Relaxed structures from a DFT study of the aqueous cleavage of the Si-O bond of Si(CH3)2F-OSiH3 (a cluster model of a low-k organosilicate) by HF; 3 further explicit waters

They can include metastable forms and fragments. Learned potentials proposed many of the starting structures.

The reactants' complex (2 C, 2 F, 16 H, 4 O and 2 Si atoms, singlet), relaxed in B3LYP-D4 in a continuum of water:
26
pbc="F F F"
C 0.729 0.835 -1.415
Si -0.457 1.326 -0.097
C -1.321 2.939 -0.316
F 0.389 1.412 1.307
O -1.545 0.105 0.155
Si -3.17 -0.107 0.439
F 1.293 -3.016 -1.152
O 3.474 -1.562 -0.192
O 1.912 -0.993 2.024
O -0.049 -2.287 0.707
H 0.204 0.738 -2.379
H 1.202 -0.129 -1.177
H 1.518 1.596 -1.526
H -1.973 3.162 0.544
H -1.942 2.918 -1.227
H -0.59 3.757 -0.419
H -3.404 -1.564 0.532
H -3.948 0.472 -0.681
H -3.549 0.558 1.708
H 0.683 -2.709 -0.377
H 3.632 -0.79 -0.757
H 2.785 -2.076 -0.662
H 2.548 -1.101 1.276
H 1.59 -0.078 1.949
H -0.639 -1.554 0.436
H 0.628 -1.851 1.298

The products' complex (2 C, 2 F, 16 H, 4 O and 2 Si atoms, singlet), relaxed in B3LYP-D4 in a continuum of water:
26
pbc="F F F"
C -1.094 -0.803 -1.666
Si -1.26 -1.918 -0.217
C 0.27 -2.643 0.498
F -2.247 -3.144 -0.635
O 0.186 0.991 1.229
Si -0.024 0.7 2.84
F -2.109 -1.174 0.951
O 1.29 2.108 -2.215
O -0.871 2.709 -0.608
O 2.283 0.431 -0.293
H -0.667 -1.359 -2.517
H -2.073 -0.399 -1.968
H -0.424 0.035 -1.43
H 0.035 -3.28 1.365
H 0.962 -1.851 0.819
H 0.778 -3.258 -0.262
H -1.387 1.167 3.179
H 0.969 1.451 3.652
H 0.111 -0.743 3.159
H 1.809 2.913 -2.361
H 0.493 2.401 -1.707
H -1.683 2.329 -0.976
H 1.012 0.717 0.735
H -0.598 2.088 0.11
H 2.229 -0.476 -0.63
H 2.007 1.007 -1.052

An intermediate (2 C, 2 F, 16 H, 4 O and 2 Si atoms, singlet), relaxed in B3LYP-D4 in a continuum of water:
26
pbc="F F F"
C 0.406 -1.552 0.869
Si 1.327 -0.125 0.077
C 2.833 0.707 0.817
F 2.272 -1.162 -0.979
O 0.606 0.588 -1.297
Si 1.169 0.593 -2.854
F 0.281 1.059 1.091
O -2.87 -1.309 2.337
O -2.186 0.916 1.212
O -2.155 0.733 -1.329
H 0.249 -1.388 1.946
H -0.592 -1.638 0.404
H 0.924 -2.512 0.726
H 3.776 0.231 0.513
H 2.863 1.765 0.504
H 2.775 0.703 1.917
H 0.344 1.593 -3.579
H 2.589 1.009 -2.921
H 0.996 -0.717 -3.525
H -2.342 0.847 0.198
H -3.765 -1.606 2.105
H -2.279 -2.01 2.015
H -2.473 0.035 1.64
H -1.162 0.973 1.263
H -2.423 1.541 -1.795
H -1.166 0.727 -1.355
